Relaxed structures from a DFT study of these cases, among others:
- the reaction Al* + 3 F* + SiI4(g) → AlF2I(g) + SiFI3(g) at the added Al atom (originally bonded to 5 F) on α-AlF3(01-12) with one added AlF3 unit
- gaseous AlF2I
- the reaction Al* + F* + SiI4(g) → AlI* + SiFI3(g) at the added Al atom (originally bonded to 5 F) on α-AlF3(01-12) with one added AlF3 unit
- the added Al atom (originally bonded to 5 F) carrying 1 I (the surface has 1 F fewer) on α-AlF3(01-12) with one added AlF3 unit
- the reaction Al* + F* + HI(g) → AlI* + HF(g) at the added Al atom (originally bonded to 5 F) on α-AlF3(01-12) with one added AlF3 unit
- the reaction Al* + 3 F* → AlF3(g) at the added Al atom (originally bonded to 5 F) on α-AlF3(01-12) with one added AlF3 unit
- the etch reaction AlF3(s) + HI(g) → AlF2I(g) + HF(g) of bulk AlF3 (R-3c)
- the reaction AlI* + 2 F* → AlF2I(g) at the added Al atom (originally bonded to 5 F) on α-AlF3(01-12) with one added AlF3 unit

They can include metastable forms and reference structures, such as a clean host or a free molecule. Learned potentials proposed many of the starting structures, and made any amorphous part.

A slab (49 Al, 146 F and 1 I atoms), relaxed in r2SCAN+rVV10 with the first 56 atoms held:
196
Lattice="13.872 0 0 0.5614 13.8607 0 0 0 32.5" pbc="T T F"
F 6.68 0.451 6
F 13.616 0.451 6.001
F 3.353 3.916 6
F 10.285 3.914 6.001
F 6.958 7.379 6.001
F 13.898 7.383 6
F 3.633 10.847 6
F 10.57 10.849 6.001
F 1.965 0.369 7.363
F 8.901 0.369 7.363
F 3.991 1.794 7.396
F 10.927 1.794 7.397
F 5.574 3.834 7.363
F 12.509 3.834 7.362
F 0.663 5.26 7.395
F 7.6 5.259 7.396
F 2.246 7.3 7.363
F 9.181 7.299 7.362
F 4.272 8.725 7.396
F 11.207 8.725 7.395
F 5.854 10.765 7.363
F 12.791 10.765 7.363
F 0.944 12.19 7.396
F 7.88 12.19 7.396
Al 0.153 0.141 7.579
Al 7.089 0.141 7.579
Al 3.762 3.606 7.579
Al 10.697 3.606 7.58
Al 0.434 7.072 7.579
Al 7.37 7.071 7.579
Al 4.042 10.536 7.579
Al 10.978 10.537 7.579
Al 3.605 0.18 7.966
Al 10.541 0.18 7.967
Al 0.277 3.646 7.966
Al 7.214 3.645 7.967
Al 3.886 7.111 7.966
Al 10.822 7.111 7.965
Al 0.559 10.576 7.966
Al 7.494 10.576 7.966
F 6.93 1.913 8.076
F 13.866 1.913 8.076
F 2.002 3.298 8.083
F 8.938 3.297 8.086
F 3.603 5.378 8.076
F 10.539 5.378 8.075
F 5.611 6.763 8.085
F 12.546 6.763 8.082
F 7.211 8.843 8.075
F 14.147 8.843 8.077
F 2.283 10.227 8.084
F 9.219 10.228 8.083
F 3.883 12.308 8.076
F 10.819 12.308 8.077
F 5.891 13.693 8.084
F 12.827 13.693 8.084
F 11.035 3.353 9.427
F 0.812 6.846 9.406
F 7.74 6.805 9.428
F 4.417 10.25 9.419
F 11.349 10.275 9.431
F 8.043 13.734 9.424
F 4.089 3.347 9.457
F 1.082 13.784 9.461
F 3.294 0.619 9.603
F 10.252 0.601 9.625
F 13.891 4.013 9.612
F 6.956 4.062 9.626
F 3.562 7.528 9.613
F 10.498 7.537 9.612
F 14.119 10.95 9.625
F 7.182 10.993 9.619
F 5.478 0.589 10.848
F 4.564 12.383 10.831
F 12.409 0.613 10.94
F 7.656 2.008 10.911
F 4.263 5.462 10.88
F 11.199 5.492 10.896
F 5.72 7.515 10.871
F 12.652 7.59 10.888
F 7.867 8.941 10.901
F 2.403 10.966 10.891
F 9.339 10.999 10.895
F 11.503 12.413 10.895
F 9.075 4.09 10.99
F 0.947 8.933 10.97
Al 7.226 0.273 11.144
F 0.689 2.02 11.099
F 2.124 4.052 11.09
Al 0.53 7.212 11.131
Al 7.467 7.197 11.146
Al 4.155 10.653 11.134
Al 0.285 0.252 11.224
Al 3.908 3.72 11.214
Al 10.813 3.742 11.158
Al 11.093 10.679 11.151
Al 3.762 0.253 11.303
Al 4.005 7.186 11.344
Al 10.94 7.226 11.346
Al 10.692 0.284 11.37
Al 7.359 3.733 11.387
Al 0.371 3.774 11.352
F 13.939 5.54 11.43
Al 0.688 10.662 11.381
Al 7.625 10.672 11.36
F 12.509 3.366 11.504
F 3.515 2.001 11.642
F 10.404 2.045 11.633
F 5.637 3.346 11.551
F 7.079 5.498 11.627
F 2.246 6.858 11.594
F 9.186 6.888 11.611
F 3.768 8.955 11.613
F 10.675 8.987 11.617
F 5.871 10.347 11.618
F 12.802 10.336 11.633
F 7.38 12.436 11.621
F 14.305 12.398 11.579
F 2.587 13.764 11.587
F 9.497 13.798 11.621
F 6.896 0.734 12.891
F 3.859 4.184 12.944
F 10.7 4.202 12.942
F 14.092 7.485 12.929
F 7.134 7.649 12.886
F 3.845 11.127 12.876
F 10.793 11.152 12.895
F 13.888 0.485 12.976
F 4.792 13.741 12.989
F 11.075 0.005 13.09
F 7.685 3.484 13.133
F 0.366 3.932 13.113
F 4.392 6.92 13.059
F 11.32 6.966 13.065
F 1.064 10.421 13.119
F 8.002 10.397 13.087
F 2.199 0.628 14.238
F 4.323 2.035 14.301
F 2.332 7.479 14.348
F 9.063 0.624 14.408
F 11.243 2.163 14.392
F 9.273 7.591 14.365
F 4.505 9.035 14.389
F 11.446 9.093 14.416
F 5.981 10.999 14.439
F 8.135 12.53 14.427
Al 7.325 0.406 14.537
F 2.221 3.431 14.469
F 7.839 5.602 14.497
Al 7.534 7.334 14.539
Al 4.243 10.769 14.521
Al 11.186 10.833 14.549
F 12.936 11.028 14.498
Al 10.925 3.878 14.632
Al 0.606 7.313 14.608
F 1.278 12.501 14.595
Al 3.916 0.333 14.723
Al 0.445 0.39 14.732
F 13.93 2.126 14.671
Al 3.974 3.776 14.703
F 5.726 4.044 14.673
Al 10.848 0.412 14.917
Al 0.534 3.797 14.902
Al 4.097 7.271 14.883
Al 11.015 7.359 14.888
Al 7.754 10.778 14.928
Al 7.489 3.842 15.015
F 0.865 5.585 15.028
Al 0.832 10.78 14.987
F 5.67 0.07 15.12
F 9.297 3.516 15.111
F 12.624 4.12 15.149
F 3.748 5.497 15.101
F 10.693 5.565 15.087
F 5.902 7.004 15.109
F 12.811 7.045 15.105
F 2.642 10.451 15.143
F 9.553 10.496 15.116
F 4.131 12.452 15.113
F 12.613 0.076 15.163
F 7.2 2.022 15.2
F 0.522 8.961 15.157
F 7.425 8.979 15.156
F 11.056 12.473 15.16
F 1.075 0.815 16.405
F 3.503 0.827 16.383
F 3.584 3.246 16.408
F 3.752 7.726 16.447
F 10.509 0.892 16.476
F 10.7 7.753 16.474
F 7.453 11.212 16.504
F 1.047 3.361 16.574
F 7.363 4.242 16.622
F 0.543 11.083 16.594
Al 2.303 2.057 17.033
I 2.364 1.99 19.474

A slab (49 Al, 146 F and 1 I atoms), relaxed in r2SCAN+rVV10 with the first 56 atoms held:
196
Lattice="13.872 0 0 0.5614 13.8607 0 0 0 32.5" pbc="T T F"
F 6.68 0.451 6
F 13.616 0.451 6.001
F 3.353 3.916 6
F 10.285 3.914 6.001
F 6.958 7.379 6.001
F 13.898 7.383 6
F 3.633 10.847 6
F 10.57 10.849 6.001
F 1.965 0.369 7.363
F 8.901 0.369 7.363
F 3.991 1.794 7.396
F 10.927 1.794 7.397
F 5.574 3.834 7.363
F 12.509 3.834 7.362
F 0.663 5.26 7.395
F 7.6 5.259 7.396
F 2.246 7.3 7.363
F 9.181 7.299 7.362
F 4.272 8.725 7.396
F 11.207 8.725 7.395
F 5.854 10.765 7.363
F 12.791 10.765 7.363
F 0.944 12.19 7.396
F 7.88 12.19 7.396
Al 0.153 0.141 7.579
Al 7.089 0.141 7.579
Al 3.762 3.606 7.579
Al 10.697 3.606 7.58
Al 0.434 7.072 7.579
Al 7.37 7.071 7.579
Al 4.042 10.536 7.579
Al 10.978 10.537 7.579
Al 3.605 0.18 7.966
Al 10.541 0.18 7.967
Al 0.277 3.646 7.966
Al 7.214 3.645 7.967
Al 3.886 7.111 7.966
Al 10.822 7.111 7.965
Al 0.559 10.576 7.966
Al 7.494 10.576 7.966
F 6.93 1.913 8.076
F 13.866 1.913 8.076
F 2.002 3.298 8.083
F 8.938 3.297 8.086
F 3.603 5.378 8.076
F 10.539 5.378 8.075
F 5.611 6.763 8.085
F 12.546 6.763 8.082
F 7.211 8.843 8.075
F 14.147 8.843 8.077
F 2.283 10.227 8.084
F 9.219 10.228 8.083
F 3.883 12.308 8.076
F 10.819 12.308 8.077
F 5.891 13.693 8.084
F 12.827 13.693 8.084
F 11.086 3.338 9.418
F 0.809 6.807 9.425
F 7.749 6.811 9.421
F 4.417 10.26 9.421
F 11.357 10.272 9.425
F 1.084 13.734 9.42
F 8.017 13.743 9.439
F 4.121 3.356 9.458
F 3.288 0.622 9.601
F 10.244 0.602 9.618
F 6.894 4.065 9.61
F 13.855 4.071 9.618
F 3.576 7.52 9.621
F 10.509 7.536 9.614
F 7.183 10.989 9.617
F 14.118 11.001 9.616
F 9.074 4.069 10.839
F 4.551 12.402 10.842
F 5.458 0.587 10.924
F 12.397 0.607 10.905
F 0.668 2.016 10.885
F 7.611 2.007 10.908
F 2.135 4.064 10.937
F 4.274 5.475 10.938
F 11.215 5.484 10.881
F 5.734 7.535 10.88
F 12.672 7.532 10.88
F 0.946 8.949 10.884
F 7.887 8.946 10.89
F 2.409 10.994 10.888
F 9.349 10.991 10.884
F 11.511 12.41 10.892
Al 0.27 0.277 11.136
Al 10.817 3.742 11.133
Al 0.551 7.208 11.143
Al 7.486 7.208 11.138
Al 4.162 10.666 11.136
Al 11.099 10.673 11.143
Al 7.221 0.267 11.18
Al 3.887 3.736 11.217
Al 3.732 0.271 11.302
Al 7.359 3.749 11.33
Al 10.682 0.28 11.36
Al 0.417 3.748 11.359
Al 4.023 7.206 11.363
Al 10.958 7.211 11.35
Al 0.693 10.676 11.351
Al 7.634 10.671 11.357
F 3.488 2.016 11.621
F 10.426 2.044 11.614
F 5.617 3.402 11.614
F 12.533 3.419 11.603
F 7.097 5.515 11.592
F 14.03 5.512 11.619
F 2.265 6.893 11.618
F 9.205 6.887 11.611
F 3.768 8.975 11.615
F 10.71 8.974 11.616
F 5.876 10.347 11.614
F 12.815 10.348 11.617
F 7.378 12.421 11.61
F 14.311 12.44 11.617
F 2.543 13.8 11.576
F 9.507 13.789 11.601
F 6.98 0.649 12.923
F 13.894 0.741 12.892
F 10.519 4.203 12.872
F 7.179 7.669 12.878
F 14.112 7.677 12.881
F 3.866 11.148 12.881
F 10.791 11.137 12.883
F 7.825 3.553 13.019
F 3.614 4.139 12.969
F 4.575 13.77 13.021
F 11.068 0.022 13.087
F 0.778 3.47 13.079
F 11.347 6.941 13.071
F 4.415 6.955 13.079
F 1.081 10.402 13.073
F 8.015 10.41 13.084
F 4.225 2.049 14.294
F 5.76 4.185 14.282
F 12.656 4.115 14.436
F 0.936 5.614 14.425
F 2.392 7.58 14.419
F 9.335 7.602 14.409
F 4.56 9.076 14.404
F 11.495 9.079 14.411
F 12.943 11.041 14.438
F 6.004 11.057 14.447
F 1.225 12.542 14.382
F 9.071 0.684 14.466
F 11.217 2.147 14.453
Al 10.914 3.885 14.527
F 7.907 5.643 14.459
Al 0.654 7.35 14.529
Al 7.591 7.371 14.529
Al 4.27 10.799 14.527
Al 11.197 10.813 14.531
F 8.203 12.526 14.472
Al 0.347 0.407 14.551
Al 7.338 0.409 14.659
F 2.115 0.614 14.666
Al 4.057 3.836 14.695
Al 3.89 0.345 14.766
Al 7.48 3.897 14.831
F 5.62 0.005 14.913
Al 10.809 0.404 14.938
F 7.049 2.141 14.871
Al 0.562 3.867 14.912
Al 4.159 7.318 14.916
Al 11.095 7.335 14.908
Al 0.837 10.793 14.906
Al 7.782 10.803 14.933
F 12.609 0.063 15.116
F 0.215 2.056 15.129
F 2.338 3.52 15.085
F 9.28 3.552 15.079
F 3.844 5.548 15.138
F 10.774 5.536 15.124
F 5.969 7.031 15.109
F 12.896 7.028 15.1
F 0.523 9.001 15.14
F 7.454 9.008 15.137
F 2.641 10.489 15.089
F 9.58 10.469 15.117
F 11.058 12.459 15.136
F 4.116 12.462 15.177
F 4.599 3.306 16.389
F 3.9 0.842 16.513
F 10.56 0.792 16.537
F 7.18 4.169 16.454
F 0.273 4.26 16.502
F 3.869 7.791 16.485
F 10.803 7.752 16.491
F 7.478 11.183 16.525
F 0.586 11.252 16.485
Al 4.951 1.947 17.435
I 7.183 0.717 17.578
F 4.304 2.242 18.899

A slab (49 Al, 146 F and 1 I atoms), relaxed in r2SCAN+rVV10 with the first 56 atoms held:
196
Lattice="13.872 0 0 0.5614 13.8607 0 0 0 32.5" pbc="T T F"
F 6.68 0.451 6
F 13.616 0.451 6.001
F 3.353 3.916 6
F 10.285 3.914 6.001
F 6.958 7.379 6.001
F 13.898 7.383 6
F 3.633 10.847 6
F 10.57 10.849 6.001
F 1.965 0.369 7.363
F 8.901 0.369 7.363
F 3.991 1.794 7.396
F 10.927 1.794 7.397
F 5.574 3.834 7.363
F 12.509 3.834 7.362
F 0.663 5.26 7.395
F 7.6 5.259 7.396
F 2.246 7.3 7.363
F 9.181 7.299 7.362
F 4.272 8.725 7.396
F 11.207 8.725 7.395
F 5.854 10.765 7.363
F 12.791 10.765 7.363
F 0.944 12.19 7.396
F 7.88 12.19 7.396
Al 0.153 0.141 7.579
Al 7.089 0.141 7.579
Al 3.762 3.606 7.579
Al 10.697 3.606 7.58
Al 0.434 7.072 7.579
Al 7.37 7.071 7.579
Al 4.042 10.536 7.579
Al 10.978 10.537 7.579
Al 3.605 0.18 7.966
Al 10.541 0.18 7.967
Al 0.277 3.646 7.966
Al 7.214 3.645 7.967
Al 3.886 7.111 7.966
Al 10.822 7.111 7.965
Al 0.559 10.576 7.966
Al 7.494 10.576 7.966
F 6.93 1.913 8.076
F 13.866 1.913 8.076
F 2.002 3.298 8.083
F 8.938 3.297 8.086
F 3.603 5.378 8.076
F 10.539 5.378 8.075
F 5.611 6.763 8.085
F 12.546 6.763 8.082
F 7.211 8.843 8.075
F 14.147 8.843 8.077
F 2.283 10.227 8.084
F 9.219 10.228 8.083
F 3.883 12.308 8.076
F 10.819 12.308 8.077
F 5.891 13.693 8.084
F 12.827 13.693 8.084
F 4.1 3.346 9.45
F 11.04 3.349 9.421
F 0.807 6.819 9.414
F 7.746 6.805 9.425
F 4.416 10.261 9.423
F 11.35 10.269 9.424
F 8.035 13.735 9.422
F 1.078 13.766 9.465
F 3.294 0.613 9.608
F 10.248 0.608 9.619
F 13.897 4.044 9.614
F 6.956 4.067 9.624
F 3.562 7.539 9.61
F 10.503 7.533 9.613
F 7.177 10.994 9.617
F 14.12 10.972 9.623
F 5.472 0.594 10.86
F 7.653 2.009 10.902
F 4.273 5.474 10.862
F 11.207 5.484 10.894
F 5.73 7.526 10.862
F 12.661 7.557 10.888
F 0.939 8.926 10.925
F 7.873 8.943 10.898
F 2.403 10.973 10.894
F 9.336 10.994 10.884
F 4.566 12.394 10.85
F 11.494 12.408 10.877
F 12.407 0.599 10.95
F 0.694 2.011 11.023
F 9.085 4.092 10.975
Al 7.218 0.275 11.14
F 2.132 4.05 11.072
Al 0.539 7.199 11.135
Al 7.474 7.2 11.143
Al 4.155 10.663 11.141
Al 11.09 10.674 11.141
Al 0.286 0.254 11.227
Al 3.916 3.731 11.197
Al 10.821 3.736 11.154
Al 3.757 0.264 11.32
Al 4.015 7.199 11.336
Al 10.946 7.217 11.347
Al 10.681 0.279 11.353
Al 7.37 3.737 11.379
Al 0.385 3.75 11.353
Al 0.688 10.655 11.368
Al 7.623 10.674 11.355
F 12.518 3.36 11.492
F 13.978 5.517 11.52
F 3.516 2.015 11.638
F 10.405 2.042 11.624
F 5.645 3.356 11.557
F 7.086 5.501 11.624
F 2.258 6.865 11.595
F 9.193 6.885 11.61
F 3.767 8.967 11.61
F 10.686 8.978 11.611
F 5.87 10.349 11.621
F 12.802 10.338 11.618
F 7.376 12.438 11.616
F 14.316 12.4 11.622
F 2.586 13.773 11.604
F 9.487 13.797 11.605
F 6.893 0.735 12.888
F 3.851 4.215 12.916
F 10.721 4.192 12.94
F 14.102 7.524 12.918
F 7.155 7.655 12.883
F 3.845 11.147 12.888
F 10.78 11.137 12.88
F 0.054 0.589 12.98
F 4.419 6.957 13.045
F 4.75 13.774 13.025
F 7.736 3.481 13.113
F 0.402 3.736 13.128
F 11.326 6.956 13.066
F 1.067 10.335 13.089
F 8 10.408 13.082
F 11.592 13.846 13.062
F 4.357 2.066 14.279
F 2.349 7.504 14.334
F 2.18 0.621 14.395
F 9.057 0.64 14.404
F 11.274 2.141 14.37
F 9.295 7.592 14.391
F 4.518 9.071 14.398
F 11.452 9.076 14.421
F 5.985 11.034 14.439
F 12.926 11.007 14.437
F 1.258 12.438 14.411
F 8.142 12.541 14.429
Al 7.321 0.417 14.533
F 2.289 3.41 14.499
F 7.878 5.611 14.479
Al 7.554 7.341 14.536
Al 4.246 10.809 14.537
Al 11.179 10.816 14.532
Al 10.969 3.855 14.626
F 5.781 4.094 14.578
Al 0.628 7.304 14.587
Al 0.411 0.298 14.738
Al 4.038 3.824 14.66
Al 3.925 0.385 14.777
Al 10.824 0.391 14.884
F 0.143 2.052 14.916
Al 0.606 3.751 14.938
F 0.893 5.559 14.934
Al 4.119 7.307 14.87
Al 11.041 7.341 14.895
Al 0.823 10.75 14.928
Al 7.755 10.786 14.923
Al 7.525 3.853 14.985
F 3.774 5.542 15.044
F 13.123 13.843 15.023
F 5.679 0.083 15.134
F 9.332 3.508 15.105
F 12.68 4.078 15.142
F 10.743 5.542 15.089
F 5.923 7.016 15.102
F 12.841 7.024 15.095
F 7.427 8.989 15.141
F 2.64 10.474 15.142
F 9.549 10.476 15.103
F 11.025 12.452 15.143
F 7.201 2.04 15.179
F 0.53 8.946 15.165
F 4.147 12.488 15.166
F 3.623 1.016 16.423
F 3.794 3.421 16.397
F 3.767 7.741 16.439
F 10.547 0.871 16.455
F 10.747 7.723 16.487
F 0.502 11.121 16.517
F 7.462 11.213 16.503
F 1.232 3.488 16.631
F 7.365 4.247 16.59
Al 2.585 2.334 17.217
I 0.822 0.306 17.431
F 2.928 2.619 18.787

A slab (49 Al, 146 F and 1 I atoms), relaxed in r2SCAN+rVV10 with the first 56 atoms held:
196
Lattice="13.872 0 0 0.5614 13.8607 0 0 0 32.5" pbc="T T F"
F 6.68 0.451 6
F 13.616 0.451 6.001
F 3.353 3.916 6
F 10.285 3.914 6.001
F 6.958 7.379 6.001
F 13.898 7.383 6
F 3.633 10.847 6
F 10.57 10.849 6.001
F 1.965 0.369 7.363
F 8.901 0.369 7.363
F 3.991 1.794 7.396
F 10.927 1.794 7.397
F 5.574 3.834 7.363
F 12.509 3.834 7.362
F 0.663 5.26 7.395
F 7.6 5.259 7.396
F 2.246 7.3 7.363
F 9.181 7.299 7.362
F 4.272 8.725 7.396
F 11.207 8.725 7.395
F 5.854 10.765 7.363
F 12.791 10.765 7.363
F 0.944 12.19 7.396
F 7.88 12.19 7.396
Al 0.153 0.141 7.579
Al 7.089 0.141 7.579
Al 3.762 3.606 7.579
Al 10.697 3.606 7.58
Al 0.434 7.072 7.579
Al 7.37 7.071 7.579
Al 4.042 10.536 7.579
Al 10.978 10.537 7.579
Al 3.605 0.18 7.966
Al 10.541 0.18 7.967
Al 0.277 3.646 7.966
Al 7.214 3.645 7.967
Al 3.886 7.111 7.966
Al 10.822 7.111 7.965
Al 0.559 10.576 7.966
Al 7.494 10.576 7.966
F 6.93 1.913 8.076
F 13.866 1.913 8.076
F 2.002 3.298 8.083
F 8.938 3.297 8.086
F 3.603 5.378 8.076
F 10.539 5.378 8.075
F 5.611 6.763 8.085
F 12.546 6.763 8.082
F 7.211 8.843 8.075
F 14.147 8.843 8.077
F 2.283 10.227 8.084
F 9.219 10.228 8.083
F 3.883 12.308 8.076
F 10.819 12.308 8.077
F 5.891 13.693 8.084
F 12.827 13.693 8.084
F 4.141 3.344 9.421
F 11.074 3.342 9.426
F 0.808 6.798 9.42
F 7.745 6.805 9.426
F 4.408 10.278 9.44
F 11.347 10.27 9.419
F 8.042 13.732 9.416
F 1.08 13.757 9.459
F 3.274 0.614 9.6
F 10.245 0.606 9.62
F 6.898 4.069 9.616
F 13.841 4.052 9.62
F 3.578 7.519 9.62
F 10.507 7.531 9.615
F 7.19 10.999 9.615
F 14.124 11.007 9.609
F 5.467 0.607 10.82
F 12.401 0.607 10.94
F 0.673 2.013 10.936
F 7.606 2.017 10.885
F 2.13 4.068 10.886
F 9.062 4.065 10.878
F 4.279 5.475 10.905
F 11.208 5.482 10.887
F 5.737 7.52 10.89
F 12.669 7.528 10.883
F 0.943 8.938 10.855
F 7.896 8.944 10.892
F 2.415 10.989 10.925
F 9.342 11 10.887
F 4.567 12.409 10.901
F 11.488 12.414 10.883
Al 7.211 0.275 11.128
Al 3.879 3.741 11.137
Al 10.815 3.742 11.145
Al 0.551 7.205 11.137
Al 7.489 7.207 11.144
Al 11.092 10.674 11.136
Al 0.281 0.273 11.218
Al 4.168 10.662 11.181
Al 3.751 0.286 11.295
Al 7.352 3.746 11.349
Al 0.687 10.669 11.334
Al 10.683 0.282 11.361
Al 0.413 3.743 11.362
Al 4.021 7.206 11.363
Al 10.956 7.211 11.352
Al 7.632 10.675 11.355
F 3.495 2.045 11.591
F 10.42 2.046 11.619
F 5.598 3.415 11.612
F 12.529 3.426 11.62
F 7.101 5.506 11.619
F 14.031 5.509 11.607
F 2.267 6.877 11.613
F 9.203 6.881 11.615
F 3.771 8.956 11.618
F 10.698 8.974 11.612
F 5.895 10.326 11.595
F 12.8 10.342 11.582
F 7.374 12.443 11.61
F 14.314 12.424 11.616
F 2.583 13.804 11.621
F 9.483 13.819 11.609
F 6.888 0.736 12.873
F 3.572 4.163 12.894
F 10.498 4.207 12.882
F 7.179 7.669 12.884
F 14.127 7.664 12.877
F 3.949 11.063 12.923
F 10.793 11.135 12.877
F 4.251 0.115 12.995
F 0.029 0.696 12.969
F 0.999 10.333 13.036
F 11.048 0.003 13.08
F 0.806 3.503 13.081
F 7.74 3.47 13.07
F 4.399 6.929 13.09
F 11.338 6.939 13.073
F 8.001 10.422 13.085
F 2.196 0.758 14.31
F 1.227 12.489 14.269
F 9.048 0.647 14.417
F 11.193 2.148 14.42
F 5.718 4.115 14.381
F 12.648 4.114 14.429
F 0.939 5.615 14.426
F 7.878 5.608 14.42
F 9.326 7.571 14.431
F 4.599 9.052 14.448
F 11.475 9.074 14.408
F 8.139 12.55 14.446
Al 7.316 0.421 14.519
Al 3.979 3.925 14.549
Al 10.908 3.881 14.531
Al 0.648 7.349 14.533
Al 7.587 7.348 14.533
F 2.396 7.574 14.465
Al 11.182 10.811 14.53
F 12.921 11.038 14.47
F 6.01 11.079 14.491
F 4.291 2.17 14.64
Al 0.444 0.356 14.696
Al 3.9 0.413 14.737
Al 4.27 10.785 14.662
Al 0.823 10.788 14.847
Al 10.833 0.394 14.916
Al 0.537 3.86 14.915
Al 7.484 3.868 14.901
Al 4.169 7.348 14.938
Al 11.095 7.328 14.914
F 2.577 10.405 14.917
Al 7.763 10.793 14.939
F 4.013 12.555 14.859
F 5.652 0.104 15.107
F 12.605 0.068 15.094
F 0.25 2.082 15.12
F 7.158 2.061 15.122
F 2.358 3.576 15.116
F 9.276 3.556 15.107
F 10.771 5.529 15.134
F 5.97 7.002 15.115
F 12.888 7.008 15.091
F 0.483 8.989 15.137
F 7.446 8.994 15.139
F 9.559 10.473 15.092
F 11.038 12.456 15.134
F 3.858 5.547 15.168
F 1.619 13.776 16.387
F 3.526 0.525 16.509
F 10.509 0.818 16.492
F 0.269 4.287 16.501
F 7.145 4.261 16.481
F 3.9 7.747 16.531
F 10.813 7.753 16.496
F 0.678 11.232 16.454
F 7.54 11.202 16.536
Al 2.959 13.356 17.431
I 4.13 11.093 17.572
F 2.125 0.14 18.901

A molecule (1 Al, 2 F and 1 I atoms), relaxed in r2SCAN+rVV10:
4
pbc="F F F"
Al -0.052 0.057 -0.172
F 1.057 0.564 -1.256
F -1.622 0.059 -0.615
I 0.618 -0.68 2.044

A molecule (2 Al, 4 F and 2 I atoms), relaxed in r2SCAN+rVV10:
8
pbc="F F F"
Al 1.215 0.133 0.628
F 2.505 0.03 -0.366
F 0.039 -1.154 0.17
I 1.389 0.493 3.028
Al -1.215 -0.133 -0.628
F -2.504 -0.03 0.367
F -0.039 1.154 -0.171
I -1.39 -0.493 -3.028
